Relaxed structures: P-3m1 Ta2C(0001) on P-3m1 BaMg2Sb2(0001)

7 cells of Ta2C(0001) on 3 of BaMg2Sb2(0001), with [5-4-10] along [1-100]; the film is strained by +0.8% and +0.8% in the plane and −0.4% along its normal. The learned potential PET-MAD placed the film on the substrate, for up to three pairs of terminations. DFT then relaxed up to 6 Å on each side of the interface, with the rest of the substrate held and the rest of the film rigid, and the same atoms of each slab alone.

The interface (9 Ba, 21 C, 18 Mg, 18 Sb and 42 Ta atoms), relaxed in r2SCAN+rVV10:
108
Lattice="0 8.2721 0 -7.1638 -4.136 0 0 0 50.4" pbc="T T F"
Mg -4.78 -2.755 6.962
Mg -2.392 1.381 6.962
Mg -0.004 5.517 6.962
Sb -2.39 -1.378 7.495
Sb -4.778 2.758 7.495
Sb -0.002 2.758 7.495
Ba -7.162 -4.133 9.799
Ba -4.774 0.003 9.799
Ba -2.387 4.139 9.799
Sb -4.776 -2.757 11.982
Sb -2.388 1.379 11.982
Sb 0 5.515 11.982
Mg -2.388 -1.379 12.859
Mg -4.776 2.757 12.859
Mg 0 2.757 12.859
Mg -4.776 -2.757 14.877
Mg -2.388 1.379 14.877
Mg 0 5.515 14.877
Sb -2.388 -1.379 15.755
Sb -4.776 2.757 15.755
Sb 0 2.757 15.755
Ba -4.776 0 17.943
Ba 0 0 17.943
Ba -2.388 4.136 17.943
Sb -4.776 -2.757 20.131
Sb -2.388 1.379 20.131
Sb 0 5.515 20.131
Mg -2.388 -1.379 21.008
Mg -4.776 2.757 21.008
Mg 0 2.757 21.008
Mg -4.776 -2.757 23.026
Mg -2.388 1.379 23.026
Mg 0 5.515 23.026
Sb -2.388 -1.379 23.904
Sb -4.776 2.757 23.904
Sb 0 2.757 23.904
Ba -4.779 -0.013 25.739
Ba -2.398 4.146 26.114
Ba -0.023 0.004 26.461
Mg -6.304 -1.085 28.841
Mg -3.066 -0.72 28.849
Sb -1.949 2.009 28.847
Sb -4.507 4.85 28.815
Sb -0.777 5.638 28.832
Mg -4.994 1.86 28.857
Ta -2.399 4.157 31.016
Ta -4.468 -1.747 31.206
Ta -6.493 0.615 31.213
Ta -3.429 1.182 31.215
Ta -0.359 1.76 31.222
Ta -5.492 3.577 31.224
Ta -1.358 7.109 31.227
C -5.801 -2.934 32.449
C -4.791 0.02 32.441
C -1.72 0.61 32.449
C -6.83 2.379 32.448
C -3.765 2.985 32.387
C -0.701 3.552 32.39
C -2.726 5.922 32.388
Ta -2.064 2.407 33.64
Ta -4.077 4.742 33.635
Ta -1.043 5.322 33.645
Ta -6.144 -1.169 33.671
Ta -3.078 -0.567 33.672
Ta -0.008 0.02 33.678
Ta -5.129 1.793 33.668
Ta -4.445 -1.753 36.097
Ta -6.492 0.61 36.097
Ta -3.421 1.201 36.097
Ta -0.351 1.792 36.097
Ta -5.468 3.565 36.097
Ta -2.398 4.155 36.097
Ta -1.375 7.11 36.097
C -5.81 -2.935 37.339
C -4.786 0.019 37.339
C -1.716 0.61 37.339
C -6.833 2.383 37.339
C -3.763 2.974 37.339
C -0.693 3.564 37.339
C -2.74 5.928 37.339
Ta -6.152 -1.163 38.582
Ta -3.082 -0.572 38.582
Ta -0.011 0.019 38.582
Ta -5.128 1.791 38.582
Ta -2.058 2.382 38.582
Ta -4.105 4.746 38.582
Ta -1.035 5.337 38.582
Ta -4.45 -1.756 40.997
Ta -6.496 0.607 40.997
Ta -3.426 1.198 40.997
Ta -0.356 1.789 40.997
Ta -5.473 3.561 40.997
Ta -2.403 4.152 40.997
Ta -1.379 7.107 40.997
C -5.814 -2.937 42.224
C -4.791 0.017 42.224
C -1.72 0.608 42.224
C -6.838 2.38 42.224
C -3.767 2.971 42.224
C -0.697 3.562 42.224
C -2.744 5.926 42.224
Ta -6.155 -1.163 43.477
Ta -3.085 -0.572 43.477
Ta -0.014 0.018 43.477
Ta -5.131 1.791 43.477
Ta -2.061 2.382 43.477
Ta -4.108 4.745 43.477
Ta -1.038 5.336 43.477

The strained slab of P-3m1 Ta2C(0001) alone (21 C and 42 Ta atoms), relaxed in r2SCAN+rVV10:
63
Lattice="0 8.2721 0 -7.1638 -4.136 0 0 0 25.6" pbc="T T F"
Ta -4.46 -1.759 6.659
Ta -6.507 0.604 6.659
Ta -3.437 1.195 6.659
Ta -0.366 1.786 6.659
Ta -5.484 3.558 6.659
Ta -2.413 4.149 6.659
Ta -1.39 7.104 6.659
C -5.819 -2.952 7.867
C -4.796 0.002 7.867
C -1.726 0.593 7.867
C -6.843 2.366 7.867
C -3.773 2.956 7.867
C -0.703 3.547 7.867
C -2.749 5.911 7.867
Ta -6.161 -1.188 9.105
Ta -3.091 -0.597 9.105
Ta -0.02 -0.006 9.105
Ta -5.137 1.766 9.105
Ta -2.067 2.357 9.105
Ta -4.114 4.721 9.105
Ta -1.044 5.312 9.105
Ta -4.454 -1.76 11.557
Ta -6.501 0.604 11.557
Ta -3.431 1.195 11.557
Ta -0.361 1.786 11.557
Ta -5.478 3.558 11.557
Ta -2.407 4.149 11.557
Ta -1.384 7.104 11.557
C -5.819 -2.941 12.8
C -4.796 0.013 12.8
C -1.726 0.604 12.8
C -6.843 2.376 12.8
C -3.772 2.967 12.8
C -0.702 3.558 12.8
C -2.749 5.922 12.8
Ta -6.161 -1.169 14.043
Ta -3.091 -0.578 14.043
Ta -0.021 0.012 14.043
Ta -5.138 1.785 14.043
Ta -2.068 2.376 14.043
Ta -4.114 4.739 14.043
Ta -1.044 5.33 14.043
Ta -4.459 -1.763 16.458
Ta -6.506 0.601 16.458
Ta -3.436 1.192 16.458
Ta -0.365 1.783 16.458
Ta -5.482 3.555 16.458
Ta -2.412 4.146 16.458
Ta -1.389 7.1 16.458
C -5.824 -2.944 17.685
C -4.8 0.011 17.685
C -1.73 0.602 17.685
C -6.847 2.374 17.685
C -3.777 2.965 17.685
C -0.707 3.556 17.685
C -2.753 5.919 17.685
Ta -6.164 -1.17 18.937
Ta -3.094 -0.579 18.937
Ta -0.024 0.012 18.937
Ta -5.141 1.785 18.937
Ta -2.071 2.376 18.937
Ta -4.117 4.739 18.937
Ta -1.047 5.33 18.937
